Relaxed surfaces of Zr3O (Imma)

Miller indices refer to the conventional cell with roughly a = 6.5 Å, b = 8.7 Å, c = 5.1 Å. A slab's termination, or an adsorbate's site, needn't be the most stable one. Unless it was free, the lattice is the bulk crystal's, which may come from another functional.

A (211) slab (8 O and 24 Zr atoms), relaxed in r2SCAN with the first 13 atoms held:
32
Lattice="5.9753 0 0 -1.9849 9.2442 0 0 0 24.5518" pbc="T T F"
O 1.221 2.377 10.536
Zr 2.265 4.607 10.481
Zr 0.177 0.147 10.59
Zr 3.182 1.493 10.965
Zr -0.798 6.115 10.965
O 2.093 8.936 11.839
Zr 0.994 2.513 12.713
Zr 2.989 7.135 12.713
O -1.025 6.251 13.142
Zr 0.019 8.481 13.088
Zr 3.905 4.021 13.196
Zr 4.915 0.744 13.571
Zr 0.935 5.366 13.571
Zr 3.835 3.825 7.501
Zr -0.483 8.713 7.66
O 1.455 7.748 7.844
Zr 4.501 0.696 8.096
Zr 0.433 5.568 8.155
Zr 1.329 2.356 8.305
Zr 3.381 6.868 8.378
O 4.367 5.073 9.197
Zr 1.284 7.847 10.126
Zr 5.242 3.275 10.174
O 1.827 3.552 14.465
Zr 2.783 1.731 15.248
Zr -1.183 6.318 15.384
Zr -0.272 3.118 15.521
Zr 1.612 7.883 15.709
O 4.674 0.826 15.825
Zr 2.568 4.644 16.169
Zr -1.344 9.171 16.152
O -0.144 7.627 16.766

A (031) slab (20 O and 60 Zr atoms), relaxed in r2SCAN:
80
Lattice="9.4549 0 0 4.3826 12.1055 0 0 0 27.5788" pbc="T T F"
O 9.256 0.077 7.832
O 3.326 2.239 8.57
O 5.489 8.267 8.568
Zr 4.175 0.209 8.736
Zr 1.319 1.231 8.675
Zr 5.255 3.254 8.733
Zr 6.32 6.25 8.721
Zr 7.449 9.26 8.731
Zr 4.611 10.33 8.682
Zr 2.434 4.306 8.786
Zr 3.488 7.261 8.785
Zr 7.591 0.682 8.923
Zr 8.513 3.815 9.015
Zr 9.587 6.803 9.013
Zr 10.682 9.78 9.021
O 6.467 4.511 10.024
O 8.649 10.559 10.009
Zr 9.464 1.717 11.249
Zr 3.279 2.244 11.155
Zr 4.473 5.226 11.236
Zr 5.44 8.297 11.183
Zr 6.639 11.291 11.177
O 7.499 0.708 11.288
Zr 6.621 2.734 11.303
Zr 10.558 4.748 11.262
Zr 7.699 5.783 11.326
O 9.676 6.772 11.324
Zr 11.647 7.75 11.272
Zr 8.81 8.812 11.339
Zr 12.735 10.779 11.252
Zr 9.903 11.829 11.3
O 1.263 2.967 12.514
O 3.467 9.015 12.518
Zr 7.474 0.716 13.73
Zr 9.655 6.774 13.742
Zr 4.214 0.182 13.774
Zr 1.479 1.188 13.795
Zr 5.31 3.208 13.772
Zr 8.759 3.674 13.837
Zr 2.556 4.206 13.792
O 4.48 5.224 13.789
Zr 6.403 6.243 13.787
Zr 3.65 7.24 13.807
Zr 7.48 9.261 13.783
Zr 10.94 9.732 13.849
Zr 4.745 10.267 13.804
O 6.671 11.277 13.789
O 5.492 1.434 15.061
O 7.696 7.482 15.064
Zr 9.604 1.637 16.239
Zr 6.767 2.699 16.306
O 8.738 3.677 16.255
Zr 10.715 4.666 16.253
Zr 4.486 5.222 16.343
Zr 7.856 5.701 16.317
Zr 11.793 7.715 16.276
Zr 8.95 8.732 16.33
O 10.915 9.741 16.291
Zr 12.894 10.725 16.279
Zr 10.062 11.775 16.327
Zr 3.519 2.152 16.396
Zr 5.68 8.205 16.424
Zr 6.702 11.263 16.402
O 2.492 5.938 17.555
O 4.693 11.995 17.57
Zr 7.732 0.669 18.557
Zr 8.827 3.646 18.566
Zr 9.901 6.633 18.564
Zr 10.823 9.767 18.656
Zr 1.511 1.189 18.848
Zr 5.471 3.187 18.794
Zr 6.525 6.143 18.793
Zr 3.704 7.194 18.846
Zr 4.784 10.24 18.843
Zr 4.348 0.119 18.897
Zr 2.639 4.199 18.858
Zr 7.64 9.218 18.904
O 3.47 2.182 19.011
O 5.633 8.21 19.008
O 9.158 10.371 19.746

A (121) slab (8 O and 24 Zr atoms), relaxed in r2SCAN:
32
Lattice="5.9753 0 0 -1.221 8.1727 0 0 0 25.7864" pbc="T T F"
Zr 3.139 3.503 7.551
Zr 1.863 0.338 8.063
Zr -0.58 5.361 8.075
O 4.588 7.338 8.401
O 5.016 3.265 8.6
Zr 4.862 1.049 8.884
Zr 2.415 6.141 9.217
Zr 1.093 2.979 9.405
Zr -0.596 6.97 10.463
Zr 4.048 3.795 10.618
Zr 2.877 0.724 10.946
O 1.998 2.697 11.399
O 1.348 6.805 11.479
Zr 1.123 4.661 11.896
Zr -0.096 1.643 12.183
Zr 3.326 6.565 12.394
Zr 2.89 2.433 13.393
Zr 0.337 7.355 13.603
Zr 5.093 4.337 13.891
O 4.868 2.193 14.307
O 4.218 6.301 14.387
Zr 4.56 0.101 14.84
Zr 2.168 5.203 15.169
Zr 0.837 2.027 15.323
Zr -0.852 6.019 16.382
Zr 3.801 2.856 16.569
Zr 1.354 7.949 16.903
O 1.2 5.733 17.186
O 1.628 1.659 17.386
Zr 5.575 0.487 17.723
Zr 0.821 3.637 17.711
Zr 3.077 5.495 18.235

A (101) slab (6 O and 18 Zr atoms), relaxed in r2SCAN with the first 8 atoms held:
24
Lattice="5.9753 0 0 -0.2615 5.9696 0 0 0 26.1839" pbc="T T F"
O 0.611 0.638 11.536
Zr 2.571 1.621 11.536
O 3.467 3.623 11.536
Zr 4.364 5.624 11.536
Zr 1.393 4.577 12.461
Zr 0.384 1.466 13.554
Zr 4.305 3.432 13.554
Zr 3.295 0.321 14.648
O 5.644 0.059 7.57
Zr 0.888 1.872 7.59
O 2.93 2.656 7.57
Zr 4.688 3.954 7.59
Zr 3.92 0.974 8.554
Zr 2.626 3.79 9.506
Zr 0.553 5.774 9.506
Zr 5.554 2.681 10.513
O 1.215 1.251 15.585
Zr 2.112 3.251 15.564
O 4.053 4.254 15.585
Zr 0.037 5.237 15.564
Zr 5.117 2.224 16.484
Zr 2.061 1.104 17.599
Zr 3.869 5.092 17.599
Zr 0.917 4.08 18.244

A (031) slab (10 O and 30 Zr atoms), relaxed in r2SCAN with the first 16 atoms held:
40
Lattice="6.4372 0 0 -3.2186 8.8902 0 0 0 26.3735" pbc="T T F"
Zr 3.219 2.255 11.221
Zr 0 2.444 11.326
Zr -1.609 5.304 11.289
Zr 1.609 5.304 11.289
O 3.219 6.794 11.274
Zr -1.609 8.284 11.259
Zr 1.609 8.284 11.259
O 3.219 0.169 12.532
Zr 3.219 6.784 13.737
Zr 1.609 0.943 13.805
Zr 4.828 0.943 13.805
O 0 2.434 13.789
Zr 1.609 3.924 13.774
Zr 4.828 3.924 13.774
Zr 0 6.973 13.842
O 3.219 4.698 15.047
O 3.219 8.667 7.825
O 3.219 2.34 8.584
Zr 1.588 0.799 8.697
Zr 4.85 0.799 8.697
Zr 1.612 3.82 8.754
Zr 4.825 3.82 8.754
Zr 3.219 6.893 8.913
Zr 0 6.694 9.009
O 0 4.528 10.017
Zr -1.604 5.454 16.321
Zr 1.604 5.454 16.321
O 0 6.96 16.278
Zr -1.608 8.477 16.266
Zr 1.608 8.477 16.266
Zr 0 2.445 16.353
Zr 3.219 2.576 16.383
O 0 0.336 17.564
Zr 0 7.057 18.592
Zr 3.219 7.059 18.589
Zr 1.583 4.044 18.787
Zr 4.854 4.044 18.787
Zr 1.604 1.044 18.857
Zr 4.833 1.044 18.857
O 3.219 2.521 19.013

A (152) slab (16 O and 48 Zr atoms), relaxed in r2SCAN with the first 24 atoms held:
64
Lattice="9.4549 0 0 -0.8133 10.859 0 0 0 25.9704" pbc="T T F"
O 1.157 9.291 11.006
Zr 3.106 10.266 11.253
Zr 6.344 10.782 11.415
Zr 1.117 0.401 11.459
O 7.387 6.805 11.707
Zr 5.015 2.351 11.955
Zr 8.431 2.829 11.999
Zr 2.213 3.345 12.16
O 4.162 4.32 12.408
Zr 6.111 5.295 12.656
Zr -0.106 5.811 12.817
Zr 3.309 6.289 12.861
O 0.937 1.834 13.109
Zr 7.207 8.239 13.357
Zr 1.167 8.717 13.401
Zr 4.404 9.233 13.562
O 6.353 10.208 13.81
Zr 9.116 0.324 14.058
Zr 2.898 0.84 14.219
Zr 6.313 1.318 14.264
O 3.128 7.722 14.511
Zr 0.756 3.268 14.759
Zr 4.172 3.746 14.803
Zr 7.409 4.262 14.965
Zr 6.053 6.383 7.815
O -0.657 10.677 7.794
Zr 3.325 7.347 8.059
Zr -0.04 6.982 8.196
O 5.287 8.374 8.2
Zr 7.3 9.353 8.389
O 1.822 5.948 8.708
Zr 1.025 9.82 8.708
Zr 4.451 10.316 8.696
Zr 9.2 1.36 9.11
Zr 6.387 2.509 9.362
Zr 3.129 1.866 9.493
O 8.37 3.36 9.68
Zr 0.911 4.329 9.731
Zr 7.583 5.408 10.011
Zr 4.345 4.863 10.071
O 5.196 0.928 10.279
Zr 1.992 7.304 10.539
Zr 5.349 7.821 10.613
Zr 8.608 8.371 10.81
O -0.088 5.25 15.163
Zr 1.907 6.144 15.389
Zr 5.151 6.718 15.579
Zr 8.542 7.25 15.662
O 6.138 2.741 15.939
Zr 6.145 9.669 16.149
Zr 2.921 9.11 16.215
Zr 0.154 10.204 16.521
O 2.953 0.316 16.559
Zr 8.228 1.829 16.766
Zr 4.928 1.182 16.859
Zr 2.151 2.346 17.027
Zr -0.162 4.778 17.434
Zr 6.039 4.192 17.548
O 8.737 8.56 17.542
Zr 3.224 5.207 17.692
O 5.234 6.139 18.011
Zr 7.195 7.181 18.147
Zr 1.089 7.47 18.052
Zr 4.457 8.114 18.395

A (110) slab (12 O and 36 Zr atoms), relaxed in r2SCAN:
48
Lattice="5.1813 0 0 0 10.769 0 0 0 30.4817" pbc="T T F"
O 0.283 3.573 7.751
Zr 3.864 7.271 8.334
Zr 1.233 1.859 8.355
Zr 1.074 5.13 8.868
Zr 3.911 10.569 8.99
Zr 3.877 3.098 9.104
Zr 1.359 8.48 9.208
O 2.596 1.514 10.026
O 5.17 6.944 10.041
Zr 3.884 5.362 10.92
Zr 1.349 10.723 10.97
Zr 3.999 8.642 11.32
Zr 1.399 3.269 11.36
Zr 3.923 1.195 11.783
Zr 1.294 6.553 11.79
O 2.581 4.982 12.647
O 0.018 10.389 12.673
Zr 3.864 3.437 13.527
Zr 1.274 8.806 13.536
Zr 3.787 6.727 13.941
Zr 1.186 1.342 13.952
Zr 1.28 4.636 14.381
Zr 3.866 10.025 14.372
O 0 3.073 15.241
O 2.591 8.458 15.241
Zr 3.901 1.511 16.1
Zr 1.315 6.89 16.109
Zr 3.995 4.805 16.53
Zr 1.394 10.189 16.541
Zr 3.907 8.11 16.945
Zr 1.317 2.709 16.955
O 2.601 1.165 17.835
O 5.164 6.526 17.808
Zr 1.259 4.951 18.699
Zr 3.887 10.362 18.691
Zr 3.782 2.877 19.122
Zr 1.182 8.273 19.162
Zr 3.833 6.193 19.512
Zr 1.298 0.785 19.561
O 0.011 9.971 20.441
O 2.585 4.633 20.455
Zr 3.823 8.436 21.274
Zr 1.305 3.048 21.378
Zr 1.27 6.347 21.492
Zr 4.107 1.017 21.614
Zr 3.949 4.287 22.126
Zr 1.317 9.645 22.148
O 4.898 2.574 22.731

A (120) slab (12 O and 36 Zr atoms), relaxed in r2SCAN:
48
Lattice="5.1813 0 0 0 15.5011 0 0 0 24.5317" pbc="T T F"
Zr 4.076 4.025 7.48
Zr 1.105 11.776 7.48
O 0.137 2.416 7.849
O 5.044 10.167 7.849
Zr 1.224 0.59 8.024
Zr 3.957 8.34 8.024
Zr 1.279 6.227 8.074
Zr 3.902 13.978 8.074
Zr 3.924 1.411 9.255
Zr 1.436 3.484 9.323
Zr 1.257 9.161 9.255
Zr 3.745 11.234 9.323
O 2.635 7.421 9.513
O 2.547 15.172 9.513
Zr 3.954 5.668 9.86
Zr 1.227 13.419 9.86
Zr 1.328 6.536 11.12
Zr 3.854 14.286 11.12
Zr 1.421 0.954 11.339
Zr 3.76 8.705 11.339
O 5.112 4.892 11.558
O 0.07 12.643 11.558
Zr 3.948 3.046 11.651
Zr 1.234 10.796 11.651
Zr 1.357 3.898 12.881
Zr 3.824 11.648 12.881
O 2.521 2.051 12.974
O 2.66 9.801 12.974
Zr 4.011 5.989 13.193
Zr 1.17 13.74 13.193
Zr 3.918 0.408 13.412
Zr 1.263 8.158 13.412
Zr 1.363 1.275 14.672
Zr 3.818 9.026 14.672
O 5.137 7.272 15.018
O 0.044 15.023 15.018
Zr 4.027 3.46 15.209
Zr 1.155 11.21 15.209
Zr 1.334 5.532 15.276
Zr 3.848 13.283 15.276
Zr 3.87 0.716 16.457
Zr 3.814 6.354 16.508
Zr 1.312 8.467 16.457
Zr 1.367 14.104 16.508
O 2.728 4.527 16.682
O 2.453 12.277 16.682
Zr 1.486 2.918 17.051
Zr 3.696 10.669 17.051

A (211) slab (16 O and 48 Zr atoms), relaxed in r2SCAN with the first 30 atoms held:
64
Lattice="9.4549 0 0 2.5088 11.6843 0 0 0 25.4258" pbc="T T F"
Zr 4.44 1.577 10.98
Zr 9.794 4.498 10.98
Zr 5.694 7.419 10.98
Zr 11.049 10.34 10.98
Zr 1.024 1.277 11.355
O 8.518 2.766 11.41
Zr 2.279 7.119 11.355
O 9.772 8.608 11.41
Zr 6.557 4.256 11.464
Zr 7.811 10.098 11.464
Zr 7.242 1.035 11.839
Zr 3.142 3.956 11.839
Zr 8.496 6.877 11.839
Zr 4.396 9.798 11.839
O 5.293 0.537 12.713
O 6.547 6.379 12.713
Zr 3.344 0.039 13.587
Zr 8.699 2.96 13.587
Zr 4.598 5.881 13.587
Zr 9.953 8.802 13.587
Zr 5.283 2.66 13.962
O 3.322 4.149 14.016
Zr 6.538 8.502 13.962
O 4.576 9.991 14.016
Zr 1.361 5.639 14.071
Zr 2.615 11.481 14.071
Zr 2.046 2.418 14.445
Zr 7.401 5.339 14.445
Zr 3.3 8.26 14.445
Zr 8.655 11.181 14.445
O 7.374 3.913 7.777
Zr 0.103 0.074 8.373
Zr 5.605 3.083 8.415
Zr 1.359 5.901 8.376
Zr 6.849 8.935 8.502
O 4.269 1.402 8.726
O 5.57 7.211 8.715
Zr 7.46 5.685 8.832
Zr 2.316 2.843 9.03
Zr 3.551 8.697 9.006
Zr 8.757 11.626 8.961
Zr 8.431 2.635 9.16
Zr 9.653 8.427 9.201
Zr 4.283 5.552 9.298
Zr 5.54 11.376 9.259
O 2.305 4.992 10.085
O 3.56 10.813 10.07
O 9.535 1.924 15.34
O 10.789 7.786 15.355
Zr 7.558 1.364 16.127
Zr 8.809 7.224 16.167
Zr 4.696 10.173 16.225
Zr 3.409 4.281 16.266
Zr 9.524 4.072 16.396
Zr 10.798 9.903 16.42
Zr 5.592 6.974 16.465
Zr 4.38 1.231 16.593
O 7.571 5.514 16.699
O 8.779 11.389 16.711
Zr 7.5 9.665 16.924
Zr 1.026 1.014 17.049
Zr 6.236 3.832 17.011
Zr 2.283 6.842 17.053
O 4.466 3.003 17.649

A (001) slab (16 O and 48 Zr atoms), relaxed in r2SCAN:
64
Lattice="8.6333 0 0 0 12.8744 0 0 0 25.3626" pbc="T T F"
O 0.242 0 7.803
O 4.074 0 7.803
Zr 2.158 0 8.677
Zr 4.946 1.64 8.688
Zr 8.004 1.64 8.688
Zr 5.025 4.832 8.743
Zr 7.925 4.832 8.743
Zr 5.025 8.042 8.743
Zr 7.925 8.042 8.743
Zr 4.946 11.234 8.688
Zr 8.004 11.234 8.688
Zr 2.158 3.261 9.113
Zr 2.158 6.437 9.087
Zr 2.158 9.614 9.113
O 4.347 3.228 10.121
O 8.603 3.228 10.121
O 4.347 9.646 10.121
O 8.603 9.646 10.121
Zr 6.475 0 11.145
Zr 6.475 3.235 11.156
Zr 6.475 9.64 11.156
Zr 0.745 1.61 11.386
Zr 3.571 1.61 11.386
Zr 0.722 4.824 11.432
Zr 3.595 4.824 11.432
Zr 6.475 6.437 11.428
Zr 0.722 8.05 11.432
Zr 3.595 8.05 11.432
Zr 0.745 11.265 11.386
Zr 3.571 11.265 11.386
O 4.413 6.437 12.644
O 8.537 6.437 12.644
O 0.097 0 12.718
O 4.22 0 12.718
Zr 2.158 0 13.934
Zr 5.039 1.613 13.93
Zr 7.911 1.613 13.93
Zr 5.039 11.261 13.93
Zr 7.911 11.261 13.93
Zr 5.062 4.828 13.976
Zr 7.888 4.828 13.976
Zr 5.062 8.047 13.976
Zr 7.888 8.047 13.976
Zr 2.158 3.203 14.206
Zr 2.158 6.437 14.218
Zr 2.158 9.672 14.206
O 0.03 3.209 15.241
O 4.287 3.209 15.241
O 0.03 9.665 15.241
O 4.287 9.665 15.241
Zr 6.475 3.177 16.249
Zr 6.475 9.698 16.249
Zr 6.475 0 16.276
Zr 0.709 1.605 16.619
Zr 3.608 1.605 16.619
Zr 0.709 11.27 16.619
Zr 3.608 11.27 16.619
Zr 0.629 4.797 16.675
Zr 3.688 4.797 16.675
Zr 6.475 6.437 16.686
Zr 0.629 8.077 16.675
Zr 3.688 8.077 16.675
O 4.559 6.437 17.56
O 8.391 6.437 17.56

A (141) slab (12 O and 36 Zr atoms), relaxed in r2SCAN:
48
Lattice="8.2634 0 0 -2.3658 9.1542 0 0 0 25.8159" pbc="T T F"
Zr -0.365 5.384 7.565
Zr 1.335 2.98 7.93
Zr -0.577 8.744 7.996
O 1.747 5.138 8.103
O 5.981 4.863 8.253
Zr 2.058 7.266 8.446
Zr 3.901 4.791 8.697
Zr 4.07 1.341 8.833
Zr 4.723 9.077 9.335
Zr 6.685 3.289 9.639
Zr 6.405 6.507 9.72
O 2.66 8.656 10.012
O -1.492 8.648 10.086
Zr 1.328 1.626 10.389
Zr 1.025 4.905 10.473
Zr 0.603 8.328 10.819
Zr 3.848 3.39 11.256
Zr 3.449 6.794 11.312
Zr 5.555 0.911 11.638
O 5.937 3.053 11.81
O 1.783 3.087 11.938
Zr 6.276 5.174 12.264
Zr 6.013 8.44 12.341
Zr -0.299 2.801 12.613
Zr 0.581 6.854 13.202
Zr 2.533 1.215 13.475
Zr 2.27 4.481 13.552
O -1.5 6.568 13.878
O 2.61 6.601 14.006
Zr 2.991 8.743 14.178
Zr 5.097 2.861 14.503
Zr 4.698 6.264 14.56
Zr -0.32 1.326 14.997
Zr -0.742 4.749 15.343
Zr -1.045 8.028 15.427
O 1.774 1.006 15.729
O 5.887 0.998 15.803
Zr 2.142 3.148 16.096
Zr 1.862 6.365 16.177
Zr 3.823 0.577 16.481
Zr 4.476 8.314 16.983
Zr 4.646 4.863 17.119
Zr 6.488 2.389 17.37
O 2.565 4.792 17.562
O 6.8 4.516 17.713
Zr 0.86 0.911 17.82
Zr -1.052 6.674 17.886
Zr 0.648 4.271 18.251

A (111) slab (12 O and 36 Zr atoms), relaxed in r2SCAN with the first 16 atoms held:
48
Lattice="8.2634 0 0 -3.2488 9.5302 0 0 0 24.765" pbc="T T F"
Zr 7.08 2.377 11.156
Zr 5.456 7.142 11.156
Zr 4.27 4.056 11.392
O 0.883 1.709 11.468
O 5.015 1.709 11.468
Zr 2.51 8.893 11.545
Zr 2.949 1.042 11.78
Zr 1.324 5.807 11.78
Zr 1.324 3.232 12.985
Zr -0.3 7.997 12.985
Zr 0.139 0.146 13.22
O -2.366 7.329 13.297
O 1.766 7.329 13.297
Zr -1.621 4.982 13.373
Zr 5.456 1.897 13.609
Zr 3.832 6.662 13.609
Zr 2.127 0.65 7.607
Zr 0.599 5.412 7.557
O -3.234 9.494 7.697
Zr -0.777 2.379 8.035
O 0.799 9.493 7.982
Zr 4.41 4.151 8.083
Zr 5.73 7.266 8.08
Zr 2.913 8.967 8.107
Zr 4.669 1.596 9.289
Zr 2.936 6.349 9.361
Zr 0.155 7.953 9.447
O 5.03 5.657 9.546
Zr 1.701 3.272 9.626
O 0.857 5.661 9.66
Zr 0.453 0.202 9.939
Zr -1.186 4.936 9.903
Zr 2.195 8.836 14.826
Zr 3.835 4.102 14.862
O 1.792 3.377 15.105
Zr 0.948 5.767 15.139
O 5.882 3.382 15.219
Zr 2.494 1.086 15.318
Zr -0.288 2.69 15.404
Zr -2.02 7.442 15.476
Zr 7.999 0.072 16.658
Zr 5.182 1.773 16.685
Zr 6.502 4.888 16.682
Zr 3.425 6.66 16.73
O -1.399 9.076 16.783
O 2.634 9.075 17.068
Zr 2.049 3.626 17.208
Zr 0.522 8.388 17.158
